Relaxed point defects in Bi4As2Se3 (P-3m1)

Each is one defect in a periodic cell, named by the atoms that it adds and removes. Nearby atoms may have rearranged, and its site needn't be the most stable one. Unless it was free, the lattice is the bulk crystal's, which may come from another functional.

As in place of one Se atom (As33Bi64Se47, charge -1), relaxed in r2SCAN+rVV10:
144
Lattice="16.6945 0 0 8.3472 14.4578 0 0 0 16.699" pbc="T T T"
Se 0.001 0.004 0.002
Se 4.172 0.004 0
Se 8.348 0.003 0
Se 12.524 0.005 0.002
Se 2.086 3.616 0.001
Se 14.611 3.617 0.002
Se 16.695 7.23 0.001
Se 14.609 10.847 -0.001
Se 18.779 10.848 -0.001
Bi 8.343 2.421 1.93
Bi 16.689 2.414 1.939
Bi 6.243 6.023 1.943
Bi 10.444 6.022 1.944
Bi 18.781 6.015 1.949
Bi 12.509 9.641 1.931
Bi 16.688 9.639 1.925
Bi 20.868 9.641 1.929
Bi 8.341 9.658 1.944
Bi 14.598 13.26 1.926
Bi 18.779 13.26 1.925
Bi 4.159 2.426 1.951
Bi 12.523 2.427 1.95
Bi 14.595 6.014 1.952
Bi 10.413 13.26 1.952
Bi 22.963 13.262 1.951
As 2.094 1.21 3.515
As 6.268 1.212 3.506
As 10.439 1.211 3.506
As 14.613 1.21 3.513
As 4.2 4.836 3.506
As 8.355 4.825 3.512
As 12.507 4.834 3.507
As 16.7 4.824 3.516
As 6.262 8.441 3.514
As 10.441 8.442 3.514
As 14.612 8.438 3.507
As 18.789 8.437 3.506
As 8.351 12.028 3.505
As 12.526 12.052 3.506
As 16.7 12.053 3.498
As 20.874 12.053 3.506
Bi 4.163 0.013 5.476
Bi 8.339 0.009 5.46
Bi 12.515 0.011 5.476
Bi 6.234 3.621 5.466
Bi 10.441 3.619 5.466
Bi 8.339 7.237 5.461
Bi 12.523 7.225 5.467
Bi 16.684 7.239 5.475
Bi 20.847 7.225 5.469
Bi 10.418 10.871 5.468
Bi 14.597 10.853 5.459
Bi 18.773 10.852 5.46
Bi 22.952 10.872 5.468
Bi 16.686 0.136 5.589
Bi 14.705 3.566 5.588
Bi 18.661 3.569 5.584
Se 4.181 2.408 7.008
Se 8.353 2.416 6.982
Se 12.524 2.404 7.01
Se 6.266 6.031 6.991
Se 10.441 6.03 6.991
Se 14.624 6.043 7.014
Se 18.774 6.04 7.012
Se 8.353 9.648 6.991
Se 12.526 9.646 6.983
Se 20.874 9.646 6.982
Se 16.7 9.651 6.991
Se 10.453 13.269 7.013
Se 14.617 13.259 6.991
Se 18.784 13.258 6.991
Se 22.949 13.267 7.013
As 16.694 2.42 7.202
Se 2.084 1.204 9.71
Se 6.262 1.202 9.721
Se 10.422 1.2 9.719
Se 14.599 1.2 9.711
Se 4.174 4.821 9.718
Se 8.344 4.819 9.718
Se 12.512 4.819 9.717
Se 16.691 4.825 9.713
Se 6.258 8.432 9.717
Se 10.427 8.432 9.716
Se 14.602 8.44 9.718
Se 18.779 8.438 9.719
Se 8.343 12.044 9.719
Se 12.521 12.044 9.72
Se 16.691 12.046 9.724
Se 20.861 12.043 9.718
Bi 2.102 3.614 11.241
Bi 14.616 3.613 11.241
Bi 16.705 7.235 11.245
Bi 20.872 14.45 11.246
Bi 8.358 14.451 11.244
Bi 12.537 14.453 11.246
Bi 6.277 3.612 11.253
Bi 10.441 3.61 11.252
Bi 4.189 7.23 11.252
Bi 8.36 7.226 11.252
Bi 12.53 7.23 11.25
Bi 6.27 10.836 11.252
Bi 10.447 10.837 11.251
Bi 14.617 10.84 11.258
Bi 18.792 10.84 11.256
Bi 16.705 14.455 11.259
As 4.166 2.41 13.193
As 8.344 2.41 13.198
As 12.521 2.41 13.194
As 16.69 2.411 13.192
As 6.253 6.023 13.191
As 10.434 6.023 13.192
As 14.605 6.022 13.193
As 18.775 6.023 13.193
As 8.343 9.643 13.192
As 12.516 9.639 13.197
As 16.691 9.639 13.198
As 20.864 9.641 13.198
As 10.427 13.256 13.193
As 14.6 13.257 13.198
As 18.778 13.256 13.198
As 22.951 13.258 13.193
Bi 2.095 1.207 14.778
Bi 6.266 1.21 14.781
Bi 10.445 1.209 14.781
Bi 14.616 1.208 14.778
Bi 4.186 4.823 14.775
Bi 8.356 4.832 14.794
Bi 12.527 4.823 14.776
Bi 16.703 4.822 14.777
Bi 6.277 8.431 14.794
Bi 10.432 8.43 14.796
Bi 14.615 8.432 14.78
Bi 18.789 8.432 14.779
Bi 8.354 12.047 14.776
Bi 16.701 12.05 14.774
Bi 12.525 12.051 14.78
Bi 20.877 12.052 14.781
Se 6.264 3.614 16.688
Se 10.429 3.615 16.688
Se 8.349 7.231 16.655
Se 12.527 7.239 16.686
Se 20.864 7.237 16.688
Se 10.441 10.844 16.687
Se 22.948 10.844 16.686

One Bi vacancy (As32Bi63Se48, charge -3), relaxed in r2SCAN+rVV10:
143
Lattice="16.6945 0 0 8.3472 14.4578 0 0 0 16.699" pbc="T T T"
Bi 4.114 2.4 1.932
Bi 8.342 2.419 1.886
Bi 12.574 2.396 1.933
Bi 6.248 6.023 1.901
Bi 10.438 6.022 1.9
Bi 14.645 5.983 1.934
Bi 18.735 5.985 1.935
Bi 12.514 9.637 1.887
Bi 16.69 9.632 1.927
Bi 20.872 9.637 1.884
Bi 8.346 9.653 1.9
Bi 10.414 13.316 1.939
Bi 14.593 13.26 1.929
Bi 18.782 13.26 1.928
Bi 22.965 13.315 1.935
As 2.057 1.229 3.484
As 6.274 1.22 3.471
As 10.431 1.218 3.472
As 14.648 1.235 3.484
As 4.179 4.823 3.485
As 8.355 4.825 3.476
As 12.529 4.82 3.486
As 16.698 4.792 3.49
As 6.271 8.436 3.475
As 10.44 8.438 3.474
As 14.596 8.428 3.464
As 18.803 8.436 3.468
As 12.517 12.041 3.466
As 16.701 12.048 3.486
As 20.885 12.042 3.469
As 8.353 12.058 3.486
Bi 4.041 0.084 5.28
Bi 12.65 0.087 5.267
Bi 16.695 7.083 5.279
Bi 16.692 0.019 5.415
Bi 6.245 3.603 5.444
Bi 10.426 3.603 5.446
Bi 14.611 3.613 5.413
Bi 18.753 3.614 5.409
Bi 8.339 7.234 5.433
Bi 12.534 7.244 5.443
Bi 20.844 7.246 5.445
Bi 10.441 10.86 5.444
Bi 22.931 10.861 5.444
Bi 14.647 10.878 5.506
Bi 18.728 10.881 5.503
Bi 16.694 14.417 5.5
Se 4.158 2.422 6.941
Se 12.54 2.414 6.942
Se 14.621 6.021 6.943
Se 18.783 6.015 6.944
Se 10.435 13.269 6.946
Se 22.972 13.271 6.941
Se 8.351 2.42 6.976
Se 16.7 2.416 6.965
Se 6.266 6.031 6.956
Se 10.442 6.027 6.955
Se 8.355 9.643 6.954
Se 12.522 9.641 6.976
Se 16.697 9.65 6.957
Se 20.88 9.643 6.975
Se 14.608 13.248 6.957
Se 18.791 13.263 6.955
Se 2.082 1.201 9.704
Se 6.253 1.197 9.701
Se 10.443 1.204 9.701
Se 14.612 1.203 9.703
Se 4.168 4.812 9.696
Se 8.346 4.812 9.715
Se 12.524 4.815 9.693
Se 16.693 4.814 9.704
Se 6.258 8.431 9.712
Se 10.43 8.431 9.714
Se 14.609 8.428 9.697
Se 18.773 8.429 9.698
Se 12.517 12.049 9.704
Se 16.694 12.048 9.683
Se 8.346 12.052 9.694
Se 20.868 12.052 9.702
Bi 4.182 -0.001 11.241
Bi 12.542 0 11.24
Bi 2.106 3.612 11.244
Bi 6.277 3.624 11.241
Bi 10.448 3.625 11.239
Bi 14.619 3.613 11.243
Bi 4.203 7.22 11.236
Bi 12.518 7.221 11.236
Bi 16.708 7.22 11.237
Bi 6.289 10.833 11.24
Bi 10.434 10.833 11.241
Bi 14.626 10.842 11.21
Bi 18.795 10.842 11.209
Bi 8.362 14.452 11.246
Bi 16.71 14.451 11.209
Bi 8.357 7.224 11.326
As 4.161 2.404 13.183
As 8.345 2.404 13.169
As 12.527 2.406 13.18
As 16.691 2.405 13.176
As 6.242 6.015 13.168
As 10.447 6.021 13.17
As 14.613 6.017 13.181
As 18.767 6.014 13.181
As 8.347 9.649 13.17
As 12.526 9.641 13.169
As 16.692 9.639 13.175
As 20.859 9.639 13.168
As 10.432 13.26 13.184
As 14.608 13.253 13.174
As 18.778 13.252 13.174
As 22.954 13.257 13.181
Bi 8.359 4.825 14.741
Bi 6.273 8.433 14.744
Bi 10.444 8.432 14.746
Bi 2.079 1.216 14.803
Bi 6.265 1.211 14.754
Bi 10.451 1.209 14.753
Bi 14.633 1.214 14.797
Bi 4.124 4.784 14.828
Bi 12.594 4.781 14.831
Bi 16.703 4.801 14.794
Bi 14.619 8.426 14.754
Bi 18.791 8.427 14.753
Bi 16.706 12.05 14.755
Bi 8.358 12.12 14.83
Bi 12.526 12.053 14.754
Bi 20.885 12.051 14.753
Se 2.104 3.619 16.641
Se 14.594 3.612 16.638
Se 8.344 14.448 16.634
Se 4.18 0 16.667
Se 8.351 0.002 16.672
Se 6.266 3.617 16.669
Se 10.428 3.62 16.668
Se 4.179 7.232 16.671
Se 8.348 7.234 16.676
Se 12.519 7.231 16.668
Se 16.697 7.228 16.667
Se 6.26 10.841 16.669
Se 10.436 10.846 16.669
Se 14.613 10.846 16.672
Se 18.782 10.842 16.673
Se 20.864 14.456 16.667
